Relaxed point defects in Ag2TeO2F4 (Pbcn)

Each is one defect in a periodic cell, named by the atoms that it adds and removes. Nearby atoms may have rearranged, and its site needn't be the most stable one. Unless it was free, the lattice is the bulk crystal's, which may come from another functional.

O in place of one F atom (Ag32F63O33Te16, charge -1), relaxed in r2SCAN+rVV10:
144
Lattice="-9.4335 0 6.3367 9.4335 0 6.3367 0 17.0541 0" pbc="T T T"
F -1.008 5.201 0.714
F -1.086 7.856 0.756
Ag 0.04 1.33 1.56
Ag -2.159 3.32 1.566
Ag -2.332 9.813 1.645
Ag 0.148 11.388 1.615
Te -2.361 14.96 1.629
Te 2.324 14.957 1.602
Te 0.103 6.583 1.658
F 1.048 5.04 2.421
F -3.459 13.582 2.446
F 1.242 13.572 2.401
F -3.466 16.331 2.416
F 1.223 16.319 2.407
O 1.094 7.885 2.532
O 3.622 6.357 2.822
O -1.162 6.329 2.999
O -1.314 14.934 3.12
O 3.396 14.922 3.079
O -3.323 2.143 3.173
O 1.35 2.124 3.243
O -3.653 10.641 3.343
O 1.163 10.724 3.435
F -1.203 0.699 3.889
F 3.511 0.748 3.943
F -5.83 9.198 3.932
F -1.079 12.043 3.898
F -1.206 3.442 3.953
F 3.455 3.516 3.984
F 3.666 9.188 4
F -1.084 9.311 3.959
F -5.842 11.947 3.977
F 3.672 11.994 3.96
Ag 2.067 7.346 4.533
Te -2.324 2.048 4.694
Te -7.058 2.063 4.741
Te 2.387 2.105 4.742
Ag -4.593 5.452 4.655
Ag -0.047 5.455 4.75
Ag 4.585 5.813 4.656
Ag -2.301 7.244 4.691
Ag 7.182 7.239 4.829
Te -4.763 10.554 4.79
Te 4.725 10.585 4.791
Te -0.034 10.686 4.805
Ag -2.438 13.891 4.791
Ag 2.327 13.902 4.766
Ag 7.032 13.949 4.789
Ag -4.75 15.745 4.763
Ag -0.016 15.744 4.778
Ag 4.679 15.756 4.797
F -8.169 0.693 5.528
F -3.453 0.684 5.455
F 1.276 0.731 5.526
F 5.98 0.726 5.549
F -3.417 3.417 5.512
F -8.139 3.45 5.551
F 1.271 3.459 5.553
F 6.005 3.472 5.551
F -3.64 9.201 5.588
F 5.837 9.257 5.636
F -8.332 11.97 5.6
F -3.749 11.971 5.648
F 5.802 11.976 5.613
F 1.015 9.352 5.724
F 0.977 12.1 5.69
O -1.286 2.044 6.196
O -6.013 2.077 6.233
O 3.428 2.117 6.24
O 8.165 2.104 6.197
O -5.875 10.538 6.246
O -1.21 10.746 6.199
O 3.622 10.659 6.241
O 8.369 10.668 6.245
O -3.41 6.26 6.414
O 5.759 6.39 6.383
O -8.281 6.443 6.479
O 1.098 6.412 6.463
O -8.175 14.927 6.458
O 5.987 14.921 6.498
O -3.5 14.953 6.485
O 1.273 14.992 6.47
F -5.619 7.663 6.838
F -5.606 4.935 6.943
F 3.58 5.098 7.008
F -1.078 7.814 7.111
F 3.598 7.829 7.057
F -6.04 13.552 7.14
F -1.309 13.632 7.097
F 3.405 13.595 7.101
F -6.001 16.315 7.136
F 8.18 16.311 7.147
F 3.461 16.355 7.149
F -0.983 4.988 7.16
F 8.132 13.554 7.185
F -1.329 16.355 7.159
Te -4.593 6.352 7.801
Ag -7.122 9.417 7.824
Ag -4.735 1.317 7.927
Ag 0.036 1.305 7.894
Ag 4.788 1.374 7.88
Ag -2.344 3.072 7.882
Ag -7.051 3.237 7.905
Ag 2.358 3.181 7.915
Te 0.023 6.457 7.934
Te 4.673 6.451 7.854
Ag -2.392 9.81 7.925
Ag 2.352 9.844 7.945
Te -2.416 14.975 7.949
Te 2.349 14.991 7.938
Ag -4.847 11.53 7.973
Ag -0.115 11.639 7.953
Ag 4.713 11.626 7.958
F 5.723 5.025 8.645
F -3.598 7.773 8.645
F 1.103 7.843 8.738
F 5.786 7.8 8.658
F -3.454 13.539 8.727
F 1.261 13.604 8.738
F -3.569 5.017 8.752
F 1.126 5.115 8.803
F -3.524 16.312 8.79
F 1.257 16.34 8.784
O 3.625 6.396 9.343
O -1.068 6.431 9.394
O -1.328 14.919 9.413
O 3.438 14.906 9.399
O -3.436 2.127 9.601
O 1.305 2.118 9.601
O 1.046 10.697 9.607
O -3.632 10.627 9.655
F -1.259 0.743 10.24
F 3.487 0.721 10.252
F 3.47 3.448 10.284
F -1.287 3.486 10.257
F -1.152 9.309 10.262
F -1.078 12.05 10.322
Ag 2.336 7.107 11.047
Te -2.361 2.1 11.077
Te -0.01 10.624 11.091
Ag 2.334 13.939 11.1
Ag -0.062 15.77 11.119
Ag -0.006 5.421 11.153
F 1.045 9.193 11.806

O in place of one Ag atom (Ag31F64O33Te16, charge +1), loosely relaxed in r2SCAN+rVV10:
144
Lattice="-9.4335 0 6.3367 9.4335 0 6.3367 0 17.0541 0" pbc="T T T"
F -1.09 7.736 0.778
Ag 2.238 2.386 1.631
Te 0.028 6.377 1.559
Ag -2.345 9.849 1.601
Ag 2.371 9.891 1.603
Ag -0.007 11.67 1.606
Ag -2.298 3.595 1.799
F 1.09 4.985 2.333
F 1.047 7.74 2.422
F 1.326 13.564 2.401
F -3.389 16.348 2.385
F 1.309 16.333 2.368
F -3.629 7.83 2.458
F -3.407 13.624 2.458
F -3.699 5.105 2.619
O -1.141 6.193 2.956
O -1.199 14.912 2.998
O 3.483 14.921 3.015
O -3.244 2.192 3.091
O 3.606 6.431 3.135
O -3.649 10.646 3.252
O 1.046 10.591 3.288
O 1.277 2.1 3.445
F -5.825 9.271 3.917
F 3.601 9.257 3.944
F -1.098 11.964 3.942
F 3.645 11.982 3.947
F -1.255 0.673 4.023
F 3.484 3.503 4.006
F -1.103 9.179 3.982
F -5.787 11.996 3.955
F 3.501 0.716 4.094
F -1.165 3.415 4.098
Ag 0.154 15.845 4.643
Te -2.354 2.043 4.728
Ag 0.079 5.495 4.711
Te -4.696 10.605 4.746
Ag 2.363 13.922 4.723
Ag -2.269 14.095 4.748
Ag -4.768 15.655 4.739
Te 2.427 2.132 4.849
Ag -2.342 7.169 4.779
Ag 7.05 7.232 4.753
Ag -7.081 7.344 4.782
Ag 2.35 7.31 4.768
Te -0.024 10.584 4.766
Te 4.728 10.594 4.758
Ag 7.064 13.983 4.752
Ag 4.693 15.701 4.773
Ag -4.83 5.537 4.863
Ag 4.697 5.492 4.857
F -3.62 0.718 5.29
F -3.497 3.46 5.378
F -8.152 0.707 5.499
F -3.611 9.202 5.515
F -3.617 11.989 5.548
F 6.08 0.682 5.555
F 6.114 3.391 5.639
F -8.172 3.49 5.59
F -8.336 9.248 5.602
F 5.81 9.203 5.556
F 1.094 9.258 5.611
F 1.057 11.98 5.561
F 5.818 11.978 5.558
F 1.331 0.812 5.749
F 1.345 3.51 5.684
O 8.403 2.074 6.098
O -6.015 2.152 6.216
O -5.754 10.611 6.234
O -1.102 10.637 6.236
O 3.676 10.639 6.248
O 8.343 10.613 6.245
O 3.558 2.206 6.288
O -1.539 2.005 6.358
O -8.33 6.383 6.423
O 1.128 6.428 6.44
O -8.157 14.891 6.442
O 1.283 14.966 6.406
O -3.412 14.938 6.457
O 5.955 14.882 6.477
O -3.631 6.336 6.557
O 5.853 6.312 6.589
F 8.399 4.965 6.945
F -1.027 5.072 7.016
F 8.188 16.25 6.998
F -5.959 16.308 7.043
F -1.093 7.803 7.066
F 3.659 7.838 7.114
F 8.114 13.526 7.075
F -5.987 13.582 7.068
F -1.255 13.586 7.086
F 3.414 13.597 7.068
F -1.234 16.329 7.119
F 3.47 16.349 7.097
F -5.797 5.03 7.219
F 3.641 5.074 7.197
F -5.831 7.791 7.152
O 7.919 1.886 7.313
Ag -4.616 1.191 7.771
Ag -2.569 3.389 7.78
Ag -0.012 1.355 7.895
Te 0.016 6.46 7.886
Ag -2.386 9.823 7.91
Ag 2.366 9.92 7.936
Ag -0.025 11.632 7.939
Ag -4.698 11.695 7.915
Ag 4.744 11.752 7.917
Te -7.063 14.972 7.903
Te -2.319 14.967 7.921
Te 2.346 14.994 7.889
Te 7.109 14.968 7.896
Ag 4.727 1.244 7.981
Ag 2.4 3.048 7.972
Te -4.756 6.438 7.998
Te 4.691 6.489 7.988
F 1.087 5.079 8.714
F 1.077 7.83 8.717
F -3.393 13.575 8.737
F 1.266 13.602 8.692
F -3.413 16.327 8.748
F 1.266 16.361 8.708
F -3.651 7.818 8.772
F -3.661 5.102 8.91
O -1.108 6.375 9.325
O 3.583 6.468 9.435
O -1.242 14.908 9.396
O 3.421 14.922 9.362
O -3.534 2.122 9.505
O 1.224 2.198 9.628
O -3.644 10.625 9.611
O 1.066 10.64 9.643
F -1.253 0.725 10.169
F 3.442 0.807 10.232
F -1.298 3.444 10.242
F 3.419 3.51 10.294
F -1.094 9.212 10.295
F -1.097 11.977 10.298
Te -2.428 2.05 10.92
Ag 0.032 5.551 11.019
Te 2.323 2.123 11.086
Te -0.019 10.593 11.109
Ag 2.318 13.915 11.06
Ag 0.021 15.747 11.091
F 1.057 11.977 11.931

O in place of one Ag atom (Ag31F64O33Te16, charge -1, atomic moments summing to 1.7 μB), loosely relaxed in r2SCAN+rVV10:
144
Lattice="-9.4335 0 6.3367 9.4335 0 6.3367 0 17.0541 0" pbc="T T T"
F -1.151 5.036 0.779
F -1.125 7.788 0.785
O -0.412 1.342 0.965
Te -0.014 6.404 1.554
Ag 0.025 11.574 1.609
O -0.594 2.307 1.691
Ag 2.196 2.434 1.725
F 1.069 5.018 2.319
F 1.12 7.772 2.313
F 1.324 13.562 2.343
F -3.368 16.281 2.282
F 1.316 16.358 2.322
F -3.371 13.564 2.517
F -3.678 5.258 2.558
O -1.141 14.927 2.87
O 3.454 14.926 3.011
O -1.043 6.409 3.063
O -3.469 2.095 3.211
O 3.671 6.418 3.16
O -3.627 10.654 3.256
O 1.093 10.663 3.326
O 1.207 2.038 3.59
F -1.381 3.529 3.876
F 3.414 3.465 3.916
F -1.095 9.262 3.944
F 3.576 9.251 3.936
F 3.651 12.007 3.931
F -1.35 0.692 3.975
F -1.059 12.04 3.984
F 3.432 0.698 4.146
F -6.107 3.639 4.168
Ag 0.236 16.056 4.605
Te -2.409 2.12 4.698
Ag 0.027 5.322 4.729
Ag 2.3 7.221 4.732
Te -4.709 10.631 4.72
Te 4.707 10.594 4.734
Ag 2.307 13.958 4.697
Ag -2.193 14.419 4.678
Ag 4.736 15.728 4.728
Ag -4.76 15.833 4.7
Te -7.089 2.09 4.8
Ag 4.769 5.332 4.811
Ag -4.836 5.623 4.812
Ag -2.329 7.203 4.784
Ag 7.067 7.167 4.77
Te -0.017 10.631 4.776
Te 2.428 2.148 4.924
F -3.517 3.497 5.471
F -3.648 9.236 5.532
F 5.796 9.215 5.527
F -3.652 12.012 5.532
F 5.826 11.952 5.525
F 5.973 0.556 5.59
F -3.519 0.783 5.554
F 6.225 3.62 5.585
F 1.082 9.263 5.587
F 1.072 11.995 5.621
F -8.345 3.24 5.73
F 1.397 3.571 5.754
F 1.401 0.858 5.952
O -1.333 2.197 6.172
O -1.101 10.635 6.24
O 8.336 10.637 6.232
O -5.824 10.66 6.166
O 3.657 10.658 6.221
O -6.041 2.079 6.298
O 3.644 2.318 6.273
O -8.453 6.365 6.359
O 1.034 6.44 6.419
O -8.126 14.914 6.397
O -3.425 14.938 6.386
O 1.233 14.975 6.399
O -3.663 6.381 6.509
O 5.791 6.473 6.528
O 5.875 14.673 6.476
F 8.113 16.076 6.792
F -1.263 13.587 6.956
F 3.469 16.307 7.002
F -1.098 5.082 7.119
F 3.654 5.114 7.148
F -1.155 7.811 7.077
F 3.569 7.871 7.071
F 8.095 13.393 7.051
F -5.96 13.595 7.054
F 3.341 13.554 7.06
F -5.928 16.32 7.054
F -1.274 16.342 7.108
F -5.818 5.035 7.217
F -5.843 7.78 7.171
Ag 4.767 1.151 7.837
Ag 6.62 3.32 7.799
Te 7.093 14.85 7.827
Ag -2.476 3.124 7.88
Te -0.02 6.479 7.904
Ag -7.068 9.826 7.923
Ag -2.383 9.807 7.914
Ag 7.075 9.835 7.911
Ag 2.346 9.927 7.916
Ag -4.753 11.598 7.885
Ag -0.059 11.675 7.945
Ag 4.773 11.712 7.88
Te -2.332 14.926 7.854
Te -7.055 14.976 7.871
Te 2.332 15 7.856
Ag -4.654 1.234 7.958
Ag -0.083 1.426 7.964
Ag 2.523 3.15 8.047
Te -4.745 6.419 7.983
Te 4.663 6.564 7.952
F -3.405 13.508 8.62
F 1.083 5.113 8.713
F 1.069 7.883 8.665
F 1.26 13.638 8.717
F -3.44 16.235 8.728
F 1.283 16.397 8.666
F -3.628 5.064 8.801
F -3.626 7.795 8.755
F 5.718 7.943 8.774
O -1.246 14.787 9.311
O 3.444 14.975 9.305
O -1.057 6.469 9.4
O 3.528 6.499 9.378
O 1.317 2.208 9.637
O -3.67 10.618 9.584
O 1.056 10.674 9.632
O -3.467 2.077 9.677
F -1.229 0.55 9.998
F -1.219 3.401 10.01
F 3.54 0.866 10.242
F 3.602 9.286 10.236
F 3.647 12.012 10.215
F -1.101 9.241 10.291
F -1.128 11.983 10.279
Te -2.259 1.959 11.032
Ag 2.217 7.287 11.041
Ag 2.408 13.947 11.042
Ag -2.422 13.99 11.02
Ag 0.039 15.69 10.971
Ag -0.072 5.23 11.051
Te -0.026 10.621 11.098
F 1.352 0.573 11.742
F 1.091 9.275 11.923
F 1.027 12.031 11.904

O in place of one Ag atom (Ag31F64O33Te16, charge -2, atomic moments summing to 0.9 μB), loosely relaxed in r2SCAN+rVV10:
144
Lattice="-9.4335 0 6.3367 9.4335 0 6.3367 0 17.0541 0" pbc="T T T"
O 0.082 2.69 0.738
F -1.159 7.921 0.853
Ag 2.16 2.122 1.629
Ag -2.003 3.012 1.578
Te -0.068 6.493 1.567
Ag 2.299 9.858 1.598
Ag -0.061 11.649 1.618
F 0.993 5.082 2.299
F 1.105 7.805 2.357
F 1.291 13.538 2.418
F -3.366 13.566 2.427
F -3.444 16.288 2.354
F 1.288 16.304 2.381
O -1.196 14.923 2.942
O 3.454 14.879 3.021
O -1.087 6.468 3.085
O -3.2 2.031 3.154
O 3.834 6.453 3.276
O 1.029 10.65 3.304
O -3.675 10.659 3.29
O 1.13 1.973 3.478
F 3.306 3.432 3.839
F -5.855 9.272 3.946
F -5.826 12.013 3.948
F 3.615 11.986 3.934
F -1.148 9.241 3.977
F 3.592 9.261 3.977
F -1.116 12.002 3.991
F -1.233 0.597 4.116
F 3.338 0.644 4.123
F -1.228 3.478 4.072
Ag -2.516 7.106 4.741
Ag 2.35 13.922 4.738
Ag -2.322 14.347 4.69
Ag 4.682 15.742 4.737
Ag 0.211 15.87 4.655
Te 7.06 1.896 4.769
Te -2.324 2.037 4.752
Te 2.314 2.115 4.842
Ag 4.872 5.058 4.776
Ag -4.973 5.177 4.807
Ag -0.016 5.508 4.779
Ag 7.057 7.124 4.784
Ag -7.117 7.157 4.787
Te -4.748 10.623 4.762
Te -0.049 10.601 4.775
Te 4.699 10.614 4.776
Ag -4.846 15.843 4.758
Ag 2.428 7.157 4.853
F -7.193 4.18 5.049
F -3.54 0.723 5.49
F -3.479 3.407 5.481
F 1.261 3.558 5.616
F -3.667 9.247 5.565
F 1.068 9.248 5.571
F 5.798 9.267 5.59
F -3.678 11.999 5.572
F 1.041 11.982 5.594
F 5.772 12.015 5.565
F 5.82 0.542 5.698
F 6.122 3.4 5.839
F 1.282 0.818 5.861
O -6.035 2.072 6.243
O 3.488 2.299 6.223
O -5.846 10.643 6.22
O 3.618 10.684 6.242
O 8.316 10.668 6.239
O -1.389 2.077 6.32
O -8.56 6.466 6.344
O -1.112 10.626 6.255
O -3.843 6.389 6.406
O 5.676 6.508 6.41
O -3.484 14.885 6.43
O 1.262 14.93 6.434
O 1.007 6.492 6.49
O 5.929 14.808 6.454
O -8.197 14.876 6.46
F -1.305 13.538 6.978
F 8.149 13.559 7.023
F 8.11 16.306 6.983
F 3.561 5.151 7.129
F 8.149 5.221 7.104
F -6.024 13.541 7.077
F 3.412 13.584 7.056
F -5.977 16.281 7.082
F -1.291 16.277 7.085
F 3.443 16.348 7.113
F 3.568 7.885 7.19
F -1.095 5.117 7.259
F -5.937 7.787 7.273
F -1.155 7.834 7.263
F -5.867 5.034 7.38
Ag 4.73 1.356 7.93
Ag 2.342 3.136 7.942
Te 4.694 6.489 7.94
Ag -2.388 9.868 7.944
Ag 2.345 9.899 7.948
Ag 7.03 9.88 7.943
Ag -4.761 11.577 7.925
Ag -0.046 11.648 7.943
Ag 4.711 11.703 7.933
Te -7.09 14.936 7.908
Te -2.358 14.894 7.873
Te 2.35 14.977 7.897
Te 7.088 14.955 7.856
Ag -4.671 1.245 7.968
Ag -0.057 1.348 8.007
Ag -2.521 3.076 7.952
Te -4.752 6.445 7.993
Te 0.01 6.502 8.019
F -3.586 7.845 8.644
F -3.535 5.13 8.724
F 5.773 5.079 8.682
F 5.831 7.839 8.742
F -3.425 13.49 8.676
F 1.286 13.568 8.704
F -3.46 16.214 8.729
F 1.246 16.316 8.719
F 1.156 5.142 8.754
F 1.138 7.887 8.754
O -1.242 14.778 9.311
O 3.673 6.465 9.447
O 3.445 14.884 9.353
O 1.179 2.33 9.643
O -0.926 6.462 9.582
O -3.659 10.65 9.642
O 1.047 10.678 9.645
O -3.618 2.034 9.78
F -1.332 0.522 9.951
F 3.771 2.952 10.041
F -1.489 3.467 10.089
F 3.235 0.631 10.268
F -1.132 9.269 10.302
F -1.115 12.005 10.295
Ag -2.387 14.037 11.047
Ag -0.016 15.795 11.03
Te 2.301 2.155 11.088
Ag -0.025 4.993 11.131
Te -0.035 10.623 11.112
Ag 2.309 13.992 11.069
F 1.294 0.578 11.761
F 1.069 9.272 11.921
F 1.041 12.011 11.927
O 0.255 2.833 12.101

O in place of one Te atom (Ag32F64O33Te15, charge -2), loosely relaxed in r2SCAN+rVV10:
144
Lattice="-9.4335 0 6.3367 9.4335 0 6.3367 0 17.0541 0" pbc="T T T"
F 0.242 5.008 0.32
F -1.188 13.641 0.933
F -1.236 16.375 0.87
Ag 1.833 3.372 1.273
Ag -0.003 11.213 1.568
Ag -1.444 4.081 1.73
Te -2.322 15.01 1.675
Ag -0.093 1.424 1.795
O 0.329 6.955 1.773
O -0.864 7.068 2.128
F 1.323 13.542 2.253
F 1.14 16.235 2.25
F -3.472 16.365 2.414
F -3.381 13.591 2.473
F 0.71 4.244 2.842
O 3.594 6.268 2.912
O -2.88 2.315 3.018
O -1.294 6.047 3.013
O 3.376 15.009 3.03
F 1.515 8.172 3.083
O -3.688 10.389 3.142
O 1.67 1.628 3.224
O -1.323 15.03 3.201
O 1.119 10.867 3.35
F -5.581 2.776 3.759
F -1.228 11.886 3.846
F 3.675 12.141 3.767
F 3.754 9.396 3.858
F 3.433 3.407 3.998
F -5.823 9.015 3.977
F -0.985 9.188 3.962
F -5.787 11.767 3.951
F -0.971 0.873 4.093
F 3.78 0.597 4.259
F -6.195 0.278 4.351
F -1.288 3.733 4.466
Ag 0.585 5.509 4.522
Ag 6.688 7.436 4.509
Ag -4.954 5.081 4.623
Ag 4.719 5.387 4.618
Te -2.297 2.132 4.736
Te -4.664 10.378 4.696
Te -0.032 10.65 4.748
Te 4.727 10.812 4.698
Ag 2.291 13.934 4.673
Ag -4.624 15.54 4.735
Ag 0.108 15.798 4.736
Te 2.476 1.935 4.816
Ag -2.296 6.903 4.756
Ag 2.634 7.411 4.845
Ag 4.798 15.567 4.789
Ag -2.238 13.815 4.87
Te 7.064 2.213 4.981
F -3.491 0.681 5.13
F -3.482 9.058 5.437
F -3.607 11.838 5.423
F 1.18 3.2 5.483
F -3.612 3.305 5.535
F 5.739 9.462 5.605
F -8.143 11.838 5.622
F 0.877 12.159 5.589
F 5.759 12.202 5.563
F 1.392 0.584 5.712
F 1.134 9.431 5.663
F 6.026 0.79 5.761
F 5.957 3.598 5.765
O 3.562 10.882 6.098
O 8.346 10.857 6.107
O -3.83 6.327 6.223
F 8.027 8.026 6.193
O -1.151 10.672 6.189
O -6.223 2.158 6.326
O 0.919 6.552 6.349
O -5.62 10.389 6.262
O -8.045 14.916 6.304
O -1.523 1.959 6.386
O 3.424 2.17 6.363
O 5.63 6.451 6.385
O 1.313 14.891 6.449
O 8.08 2.324 6.49
O -3.425 14.885 6.5
O 6.087 14.911 6.506
F 3.369 5.153 6.856
F -6.156 7.44 6.851
F -5.752 4.804 7.03
F -1.3 7.837 7.033
F 3.532 13.594 6.993
F -1.201 5.122 7.13
F -5.91 13.616 7.077
F -1.224 16.28 7.057
F 3.498 16.317 7.137
F -5.982 16.382 7.11
F 3.53 7.86 7.208
F -1.34 13.546 7.288
Te -4.828 6.34 7.741
Te 4.559 6.333 7.85
Te -0.12 6.534 7.848
Ag 7.162 9.372 7.789
Ag -4.629 11.708 7.815
Te -7.068 14.977 7.848
Ag -0.004 1.269 7.898
Ag 4.969 1.617 7.933
Ag 2.229 3.292 7.928
Ag -7.075 9.561 7.888
Ag -2.437 9.862 7.888
Ag 2.431 9.955 7.86
Ag -0.009 11.545 7.904
Ag 4.808 11.641 7.902
Te 2.435 14.918 7.885
Ag -2.477 3.005 8.035
Te -2.372 15.041 7.979
Ag -5.029 1.479 8.18
F -3.881 7.898 8.419
F 5.552 4.802 8.476
F -3.558 5.14 8.604
F 1.011 7.933 8.567
F 0.95 5.167 8.679
F 1.39 13.469 8.656
F -3.441 16.486 8.658
F 5.7 7.533 8.825
F 1.302 16.193 8.765
F -3.489 13.749 8.89
O 3.46 6.16 9.299
O 3.53 14.797 9.337
O -1.125 6.63 9.381
O -1.289 15.101 9.441
O 1.462 1.822 9.468
O 1.175 10.638 9.6
O -3.531 10.846 9.637
O -3.465 2.236 9.849
F -1.13 9.472 10.119
F -0.801 12.193 10.228
F -1.276 3.545 10.439
F -1.279 0.844 10.505
Ag 2.108 7.122 10.897
Te 2.377 1.946 11.044
Te 0.066 10.642 11.045
Ag 2.432 13.79 11.017
Ag 0.065 15.87 11.104
F 1.698 3.738 11.219
Ag -0.348 5.854 11.218
Ag -2.129 13.959 11.193
F 1.032 9.168 11.828
F 0.985 0.97 11.955

O in place of one Te atom (Ag32F64O33Te15, charge -1, atomic moments summing to 1 μB), loosely relaxed in r2SCAN+rVV10:
144
Lattice="-9.4335 0 6.3367 9.4335 0 6.3367 0 17.0541 0" pbc="T T T"
F 0.006 5.041 0.456
F -1.246 13.544 0.903
Ag 1.942 3.329 1.401
Ag -0.087 11.221 1.545
Te -2.345 14.937 1.643
Ag -0.158 1.291 1.677
Ag -1.556 3.943 1.709
O 0.249 6.876 1.846
O -0.909 7.017 2.262
F 1.295 13.537 2.31
F 1.189 16.247 2.336
F -3.455 16.326 2.397
F -3.42 13.556 2.48
F -3.757 7.524 2.555
F 0.957 4.449 2.806
F 1.425 8.18 2.912
O -2.897 2.236 2.959
O 3.55 6.294 3.015
O 3.423 14.937 3.003
O 1.611 1.792 3.06
O -1.303 14.969 3.139
O -3.679 10.419 3.239
O 1.043 10.874 3.323
O -1.222 6.179 3.377
F 3.51 3.423 3.796
F 3.657 9.442 3.802
F 3.722 0.593 3.943
F -5.737 3.13 3.877
F -1.271 11.96 3.872
F 3.67 12.151 3.866
F -1.001 0.771 4.021
F -5.852 9.08 4.001
F -1.056 9.243 3.985
F -6.013 0.534 4.169
F -1.103 3.587 4.232
Ag 0.633 5.462 4.548
Te 2.55 1.972 4.619
Te -2.244 2.114 4.663
Ag -4.88 5.365 4.726
Ag 4.713 5.535 4.731
Ag 6.927 7.381 4.661
Te -4.741 10.489 4.729
Te -0.082 10.713 4.747
Te 4.711 10.765 4.712
Ag 2.328 14.005 4.71
Ag 2.523 7.531 4.79
Ag -2.328 13.93 4.845
Ag -4.675 15.626 4.772
Ag 4.8 15.635 4.774
Ag 0.042 15.747 4.767
Te 7.079 2.141 4.856
Ag -2.412 7.23 4.873
F -3.476 0.731 5.187
F 1.349 3.282 5.395
F -3.48 3.396 5.395
F 1.449 0.639 5.477
F 5.692 9.337 5.52
F -8.216 11.912 5.549
F -3.684 11.938 5.463
F 6.039 0.707 5.638
F -3.62 9.177 5.619
F 1.096 9.472 5.634
F 5.764 12.114 5.606
F 0.87 12.205 5.559
F 6.018 3.539 5.651
O 3.585 2.122 6.114
O 3.573 10.782 6.14
O 8.306 10.882 6.061
O -5.791 10.57 6.227
O -1.172 10.722 6.21
O -1.422 2.013 6.297
O 8.121 2.207 6.347
O 0.974 6.544 6.336
O -6.205 2.149 6.372
O -3.747 6.316 6.412
F 7.967 8.159 6.441
O -8.132 14.905 6.372
O 5.735 6.287 6.528
O 6.037 14.848 6.492
O -3.459 14.903 6.535
O 1.327 15 6.46
F 3.444 5.027 6.961
F -1.17 5.11 6.991
F -6.043 7.553 6.957
F -5.976 13.579 7.048
F 3.478 13.613 7.041
F -5.858 4.924 7.067
F -1.203 7.811 7.143
F 3.593 7.767 7.148
F -6.003 16.334 7.077
F -1.273 16.324 7.092
F 8.189 16.278 7.137
F -1.294 13.586 7.197
F 3.522 16.375 7.156
Ag 2.414 2.95 7.828
Te -0.058 6.419 7.843
Ag -4.748 1.314 7.925
Ag -0.002 1.256 7.9
Ag 4.954 1.463 7.885
Te 4.575 6.275 7.929
Te -4.822 6.361 7.878
Ag 7.015 9.483 7.887
Ag -7.102 9.684 7.871
Ag 2.427 9.838 7.884
Ag -2.397 9.878 7.927
Ag 0.075 11.578 7.88
Ag 4.784 11.59 7.908
Ag -4.69 11.666 7.862
Te -7.091 14.942 7.871
Te 2.427 14.986 7.911
Ag -2.428 3.064 7.953
Te -2.357 14.998 7.986
F 0.984 4.956 8.515
F -3.808 7.831 8.626
F 1.075 7.762 8.649
F 5.564 4.811 8.707
F -3.662 5.048 8.716
F 1.337 13.58 8.686
F 1.329 16.314 8.774
F -3.446 16.396 8.753
F -3.427 13.65 8.862
O 3.408 6.193 9.332
O -1.065 6.394 9.371
O 3.515 14.867 9.368
O -1.253 15.026 9.431
O 1.395 1.997 9.537
O 1.173 10.6 9.593
O -3.566 10.83 9.637
O -3.447 2.161 9.727
F -1.121 9.4 10.125
F -0.867 12.13 10.132
F 3.628 11.855 10.202
F -1.242 0.795 10.343
F -1.268 3.487 10.327
Ag 2.128 7.187 10.986
Te 0.038 10.647 11.02
Ag 2.39 13.877 11.036
Te 2.373 2.028 11.076
Ag 0.023 15.826 11.11
Ag -0.278 5.658 11.198
Ag -2.171 13.899 11.172
F 1.472 3.648 11.562
F 1.122 0.831 11.912
F 1.001 9.189 11.852
